Relaxed point defects in Y4Zr3O12 (P-1)

Each is one defect in a periodic cell, named by the atoms that it adds and removes. Nearby atoms may have rearranged, and its site needn't be the most stable one. Unless it was free, the lattice is the bulk crystal's, which may come from another functional.

Zr in place of one O atom (O47Y16Zr13, charge -1, atomic moments summing to 0.7 μB), loosely relaxed in r2SCAN:
76
Lattice="7.3678 -6.2965 0.0089 7.2941 1.2886 -6.3387 3.2408 11.2501 6.3526" pbc="T T T"
Zr 7.286 1.249 -6.215
O 13.797 -3.09 -5.561
Y 11.666 -3.299 -5.447
O 10.156 -1.563 -5.21
O 7.538 0.307 -4.331
Zr 8.355 -1.67 -4.202
Zr 14.623 -1.667 -4.127
Y 11.533 -0.096 -3.87
O 11.427 -4.409 -3.547
O 12.464 -2.017 -3.494
O 10.528 1.867 -3.539
O 9.572 -0.548 -2.847
O 13.711 3.219 -2.694
O 8.55 5.618 -2.743
Y 9.551 -5.012 -2.584
O 8.454 -3.006 -2.624
Y 8.525 1.462 -2.602
Y 14.806 1.307 -2.475
O 7.266 3.227 -2.523
Zr 11.637 2.891 -2.053
Zr 5.202 2.892 -1.986
O 5.924 0.886 -1.886
O 12.391 0.897 -1.883
O 11.273 7.206 -1.905
O 16.083 2.793 -1.122
O 9.793 2.887 -1.149
O 10.685 -3.442 -1.04
Y 9.332 -1.394 -0.9
Y 8.143 4.549 -0.82
Y 14.508 4.53 -0.824
O 6.989 -1.864 -0.744
O 12.22 4.389 -0.735
O 5.809 4.401 -0.627
O 2.054 0.427 -0.471
O 8.308 0.598 -0.448
O 7.271 6.743 -0.373
O 13.541 6.729 -0.378
Zr 8.307 -3.867 -0.284
Zr 6.369 -0.036 0
Zr 11.573 6.236 -0.013
Zr 5.315 6.294 0.038
O 4.396 -0.545 0.367
O 15.879 5.714 0.445
O 9.62 5.752 0.401
O 10.7 -0.422 0.456
O 5.794 1.856 0.746
O 12.034 1.889 0.703
O 11.035 8.066 0.811
Y 3.523 1.584 0.892
Y 9.744 1.745 0.86
Y 8.723 7.967 0.85
O 7.095 9.647 1.12
O 8.165 3.444 1.163
O 11.873 5.274 1.925
O 6.579 -0.925 1.97
O 5.565 5.34 1.977
Zr 6.329 3.348 2.102
Zr 12.655 3.302 2.084
Y 3.132 4.929 2.492
Y 9.448 4.937 2.527
Y 8.394 11.177 2.5
O 9.493 9.272 2.644
O 4.242 3.014 2.7
O 10.537 3.016 2.709
O 8.309 6.857 2.726
O 9.402 0.612 2.75
O 7.534 4.337 3.61
O 5.317 8.194 3.615
O 6.485 10.56 3.555
Y 6.431 6.307 3.885
Zr 3.238 7.916 4.245
Zr 9.448 7.928 4.242
O 10.352 5.984 4.488
O 7.66 7.818 5.207
Y 6.11 9.537 5.498
O 3.828 9.336 5.621

Zr in place of one O atom (O47Y16Zr13, charge -5, atomic moments summing to 0.8 μB), loosely relaxed in r2SCAN:
76
Lattice="7.3678 -6.2965 0.0089 7.2941 1.2886 -6.3387 3.2408 11.2501 6.3526" pbc="T T T"
Zr 7.241 1.315 -6.245
Y 11.637 -3.299 -5.518
O 10.054 -1.645 -5.231
O 7.449 0.281 -4.382
Zr 8.287 -1.667 -4.19
Zr 14.662 -1.604 -3.962
O 12.588 -2.076 -3.919
Y 11.618 -0.136 -3.632
O 11.418 -4.331 -3.52
O 10.51 1.849 -3.525
O 9.45 -0.506 -2.915
O 8.486 -3.034 -2.668
Y 8.44 1.476 -2.656
O 13.731 3.285 -2.654
O 8.7 5.628 -2.675
Y 9.585 -5.004 -2.556
Y 14.751 1.285 -2.445
O 7.214 3.232 -2.426
Zr 11.613 2.973 -2.094
Zr 5.109 3.354 -1.995
O 5.985 0.725 -1.859
O 12.411 1.108 -1.891
O 11.249 7.238 -1.884
O 9.775 2.923 -1.163
O 16.068 2.806 -1.083
Y 9.527 -1.422 -0.971
O 3.303 2.793 -0.955
O 7.083 -1.896 -0.782
O 12.181 4.45 -0.761
Y 14.482 4.546 -0.84
Y 8.11 4.555 -0.794
O 8.37 0.586 -0.476
O 2.065 0.434 -0.425
O 13.507 6.727 -0.425
O 7.245 6.722 -0.32
Zr 12.629 -0.196 -0.195
Zr 8.394 -3.816 -0.14
O 5.92 4.068 -0.119
Zr 6.429 -0.081 -0.041
Zr 11.543 6.272 -0.004
O 6.326 -4.316 0.113
O 4.434 -0.646 0.411
O 9.611 5.763 0.422
O 10.685 -0.386 0.521
O 15.836 5.74 0.482
O 12.03 1.894 0.681
Y 9.77 1.729 0.835
O 10.94 8.092 0.783
Y 3.628 1.479 0.903
Y 8.658 7.977 0.901
O 5.881 1.652 0.954
O 7.079 9.661 1.116
O 8.248 3.427 1.196
O 11.92 5.291 1.885
O 6.65 -0.919 1.999
Zr 6.345 3.384 1.999
O 5.523 5.355 2.036
Zr 12.629 3.263 2.057
Y 9.467 4.933 2.519
Y 3.173 4.954 2.483
O 4.248 3.011 2.627
Y 8.394 11.217 2.576
O 10.542 3.028 2.71
O 9.436 9.252 2.729
O 9.388 0.644 2.771
O 8.339 6.838 2.77
O 7.563 4.365 3.611
O 5.277 8.186 3.59
O 6.456 10.559 3.571
Y 6.41 6.313 3.84
O 10.477 5.894 4.344
Zr 3.207 7.928 4.254
Zr 9.483 7.834 4.393
O 7.537 7.869 5.123
Y 6.099 9.546 5.543
O 3.806 9.375 5.58

Zr in place of one Y atom (O96Y31Zr25, charge +1), loosely relaxed in r2SCAN:
152
Lattice="1.9529 2.6045 -12.6933 3.0768 -11.2637 -6.3446 -11.6588 1.3294 -6.3625" pbc="T T T"
O -3.547 -6.706 -22.615
O -6.531 -5.334 -21.651
Y -5.468 -7.28 -21.53
Zr -2.346 -5.697 -21.128
O -1.596 -7.686 -20.972
O -4.225 -5.655 -20.186
Zr -5.777 -4.044 -19.897
O -7.911 -4.225 -19.752
O -1.725 -4.235 -19.775
O -9.114 2.063 -19.79
O 0.678 -8.152 -19.412
O -5.638 -8.124 -19.434
O -6.638 -1.954 -19.437
Zr -1.296 -8.641 -19.045
O -4.334 -2.938 -18.784
O -1.908 -6.765 -18.32
Y -4.191 -6.916 -18.208
Y 2.133 -6.944 -18.176
Y -5.245 -0.624 -18.199
O -5.809 -5.12 -18.018
O 0.539 -5.228 -17.896
O -6.832 1.076 -17.914
O -8.387 -3.291 -17.114
O -2.077 -3.303 -17.12
O -9.418 2.992 -17.114
Zr -7.623 -5.271 -16.979
Zr -1.298 -5.287 -16.963
Zr -8.654 1.011 -16.95
Y -4.488 -3.704 -16.593
Y 1.822 -3.736 -16.553
Y -5.541 2.581 -16.562
O -3.409 -5.616 -16.362
O -4.527 -8.01 -16.304
O 1.817 -8.035 -16.264
O 2.94 -5.634 -16.293
O 0.766 -1.759 -16.279
O -5.558 -1.745 -16.313
O -4.444 0.669 -16.349
O -6.406 -4.291 -15.491
O -0.113 -4.284 -15.462
O -7.466 2.01 -15.462
O -7.541 -6.682 -15.432
O -1.229 -6.691 -15.41
O -8.585 -0.4 -15.407
O -2.272 -0.405 -15.398
Y -6.439 -8.587 -15.179
Y -0.122 -8.596 -15.18
Y -7.48 -2.308 -15.186
Y -1.17 -2.31 -15.179
Zr 3.004 -7.053 -14.757
Zr -3.333 -7.017 -14.799
Zr -4.371 -0.735 -14.797
Zr 1.95 -0.749 -14.79
O -2.571 -8.997 -14.633
O 3.769 -9.018 -14.635
O -3.613 -2.718 -14.64
O 2.73 -2.739 -14.616
O -5.155 -7.094 -13.836
O 1.19 -7.077 -13.819
O -6.196 -0.816 -13.849
O 0.127 -0.823 -13.833
Y -6.739 -5.369 -13.561
Y -0.44 -5.38 -13.554
Y -7.788 0.912 -13.557
O -9.037 -5.526 -13.459
O -2.734 -5.527 -13.455
O -10.088 0.768 -13.459
O -3.78 0.76 -13.452
Y -1.477 0.902 -13.548
O -0.301 -9.453 -13.083
O -6.617 -9.443 -13.073
O -7.657 -3.17 -13.091
O -1.343 -3.177 -13.074
Zr -2.273 -9.942 -12.695
Zr -9.628 -3.657 -12.71
Zr -3.321 -3.661 -12.703
Zr 2.999 -3.669 -12.678
Zr 1.95 2.597 -12.689
O -5.289 -4.156 -12.324
O 1.044 -4.18 -12.341
O -6.347 2.14 -12.327
O -0.025 2.119 -12.315
O 3.451 -8.085 -11.975
O -3.916 -1.795 -11.958
O -2.862 -8.081 -11.946
Y -6.214 -1.948 -11.852
O 2.427 -1.827 -11.941
Y -5.159 -8.229 -11.844
Y 1.147 -8.248 -11.844
Y 0.103 -1.955 -11.848
O -0.444 -6.517 -11.561
O -7.809 -0.222 -11.567
O -1.494 -0.239 -11.56
O -6.759 -6.487 -11.533
O -9.304 -4.622 -10.759
O -3.03 -4.612 -10.764
O -10.398 1.687 -10.776
O -4.082 1.675 -10.766
Zr -8.575 -6.596 -10.584
Zr -2.262 -6.595 -10.6
Zr -9.631 -0.298 -10.611
Zr -3.318 -0.31 -10.606
Y -5.45 -5.008 -10.219
Y 0.842 -5.028 -10.219
Y -0.205 1.248 -10.217
Y -6.525 1.276 -10.227
O -4.361 -6.917 -9.992
O 1.955 -6.928 -10.011
O 0.908 -0.655 -10.003
O -5.422 -0.636 -10.001
O 0.825 -9.336 -9.938
O -6.545 -3.056 -9.945
O -0.217 -3.055 -9.946
O -1.069 -5.591 -9.103
O -9.563 -1.702 -9.056
O -3.248 -1.709 -9.052
O -8.443 0.707 -9.116
O -2.128 0.694 -9.109
O -2.202 -7.994 -9.043
O -7.363 -5.618 -8.994
Y -1.096 -9.898 -8.823
Y -8.456 -3.602 -8.831
Y -2.138 -3.614 -8.831
Zr 2.018 -8.329 -8.453
Zr -5.347 -2.03 -8.452
Zr 0.972 -2.054 -8.443
O 2.776 -10.307 -8.266
O -4.576 -4.01 -8.288
O 1.73 -4.038 -8.273
O 0.206 -8.414 -7.478
O -7.178 -2.12 -7.497
O -0.849 -2.129 -7.487
Y -1.386 -6.69 -7.196
Y -8.767 -0.382 -7.209
Y -2.451 -0.403 -7.203
O -4.756 -0.557 -7.086
O -2.32 -4.481 -6.726
Zr -4.283 -4.969 -6.369
Zr 0.974 1.294 -6.343
O 0.064 -5.48 -5.956
O -7.321 0.831 -5.969
O -0.999 0.814 -5.973
O -4.915 -3.135 -5.589
O 1.437 -3.124 -5.591
O 2.492 -9.414 -5.536
Y -0.864 -3.267 -5.493
O -2.474 -1.548 -5.215
O -5.056 0.373 -4.416
Zr -4.295 -1.612 -4.26
Y -1.185 -0.049 -3.87
O -0.074 -1.95 -3.644
O -3.106 -0.609 -2.762

Y in place of one Zr atom (O96Y33Zr23, charge -1), relaxed in r2SCAN:
152
Lattice="1.9529 2.6045 -12.6933 3.0768 -11.2637 -6.3446 -11.6588 1.3294 -6.3625" pbc="T T T"
O -3.536 -6.704 -22.644
O -6.593 -5.411 -21.676
Y -5.465 -7.267 -21.528
Zr -2.344 -5.708 -21.145
O -1.583 -7.693 -20.985
O -4.159 -5.786 -20.186
Y -5.781 -4.061 -19.93
O -8.089 -4.198 -19.795
O -1.749 -4.221 -19.792
O -9.112 2.056 -19.803
O 0.678 -8.159 -19.433
O -5.637 -8.132 -19.429
O -6.699 -1.845 -19.413
Zr -1.293 -8.641 -19.052
O -4.317 -2.845 -18.674
O -1.883 -6.777 -18.302
Y -4.188 -6.915 -18.203
Y 2.108 -6.947 -18.19
Y -5.237 -0.638 -18.201
O -5.788 -5.2 -17.913
O 0.521 -5.199 -17.917
O -6.833 1.087 -17.916
O -8.373 -3.298 -17.111
O -2.052 -3.298 -17.116
O -9.419 2.998 -17.126
Zr -1.286 -5.277 -16.955
Zr -8.657 1.015 -16.959
Zr -7.606 -5.275 -16.941
Y -4.498 -3.705 -16.582
Y 1.834 -3.705 -16.57
Y -5.548 2.584 -16.577
O -3.387 -5.607 -16.356
O -4.441 0.678 -16.351
O 1.797 -8.052 -16.289
O -4.503 -8.018 -16.306
O 2.846 -5.644 -16.336
O -5.564 -1.73 -16.296
O 0.749 -1.742 -16.295
O -6.407 -4.266 -15.461
O -0.099 -4.281 -15.456
O -7.461 2.015 -15.464
O -7.53 -6.669 -15.376
O -1.21 -6.688 -15.409
O -8.584 -0.387 -15.405
O -2.273 -0.408 -15.406
Y -6.429 -8.581 -15.183
Y -0.105 -8.591 -15.164
Y -7.489 -2.296 -15.183
Y -1.163 -2.311 -15.18
Zr -3.309 -7.014 -14.809
Zr 3.007 -7.019 -14.802
Zr -4.373 -0.73 -14.803
Zr 1.948 -0.743 -14.792
O -2.55 -8.997 -14.638
O 3.737 -9.042 -14.62
O -3.605 -2.71 -14.643
O 2.687 -2.721 -14.608
O -5.121 -7.101 -13.87
O 1.171 -7.108 -13.826
O -6.193 -0.798 -13.846
O 0.121 -0.82 -13.839
Y -7.794 0.922 -13.56
Y -1.479 0.894 -13.553
O -2.714 -5.522 -13.455
Y -6.709 -5.363 -13.544
Y -0.409 -5.382 -13.55
O -10.088 0.782 -13.465
O -3.778 0.755 -13.451
O -9.012 -5.528 -13.368
O -0.292 -9.453 -13.061
O -6.618 -9.442 -13.077
O -1.339 -3.167 -13.082
O -7.662 -3.146 -13.088
Zr 4.046 -9.951 -12.701
Zr -2.266 -9.942 -12.702
Zr -3.309 -3.653 -12.705
Zr 2.995 -3.674 -12.687
Zr -9.631 -3.63 -12.671
O 1.022 -4.162 -12.305
O -5.277 -4.108 -12.339
O -6.339 2.134 -12.335
O -0.031 2.073 -12.323
O -2.852 -8.073 -11.955
O -3.902 -1.782 -11.963
Y -5.157 -8.202 -11.856
O 3.455 -8.092 -11.925
Y -6.202 -1.939 -11.858
O 2.402 -1.807 -11.93
Y 1.161 -8.232 -11.827
Y 0.109 -1.958 -11.843
O -6.601 -6.474 -11.604
O -0.433 -6.516 -11.551
O -7.804 -0.218 -11.571
O -1.493 -0.244 -11.559
O -3.015 -4.602 -10.776
O -10.381 1.685 -10.783
O -4.073 1.684 -10.772
Y -8.594 -6.544 -10.706
O -9.416 -4.414 -10.741
Zr -2.259 -6.587 -10.6
Zr -9.63 -0.293 -10.617
Zr -3.313 -0.301 -10.607
Y -5.466 -5.01 -10.227
Y 0.858 -5.028 -10.205
Y -6.517 1.276 -10.233
Y -0.203 1.253 -10.217
O -4.339 -6.907 -9.987
O -6.524 -3.018 -9.951
O -5.407 -0.62 -10.006
O 0.904 -0.649 -9.991
O 0.843 -9.333 -9.918
O 1.957 -6.934 -9.937
O -0.221 -3.051 -9.936
O -2.188 -7.995 -9.052
O -1.075 -5.581 -9.108
O -7.329 -5.522 -9.069
O -9.561 -1.686 -9.061
O -3.246 -1.705 -9.058
O -8.431 0.715 -9.116
O -2.129 0.694 -9.107
Y -1.082 -9.897 -8.831
Y -8.446 -3.598 -8.834
Y -2.145 -3.609 -8.831
Zr -5.345 -2.03 -8.455
Zr 2.035 -8.353 -8.376
Zr 0.974 -2.051 -8.434
O 2.81 -10.341 -8.32
O -4.571 -4.002 -8.287
O 1.739 -4.022 -8.287
O 0.18 -8.392 -7.489
O -7.163 -2.098 -7.492
O -0.861 -2.114 -7.493
Y -1.404 -6.675 -7.205
Y -8.77 -0.38 -7.212
Y -2.45 -0.393 -7.203
O -4.743 -0.542 -7.102
O -2.329 -4.465 -6.73
Zr -4.302 -4.96 -6.361
O 0.044 -5.453 -5.994
O -7.309 0.827 -5.985
O -1 0.819 -5.966
O 2.38 -9.425 -5.777
O -4.891 -3.094 -5.608
O 1.413 -3.066 -5.641
Y -0.874 -3.252 -5.506
O -2.471 -1.535 -5.219
O -5.05 0.377 -4.421
Zr -4.292 -1.607 -4.262
Y -1.175 -0.04 -3.875
O -0.073 -1.947 -3.656
O -3.098 -0.612 -2.765
Zr -0.022 0.001 -0.016
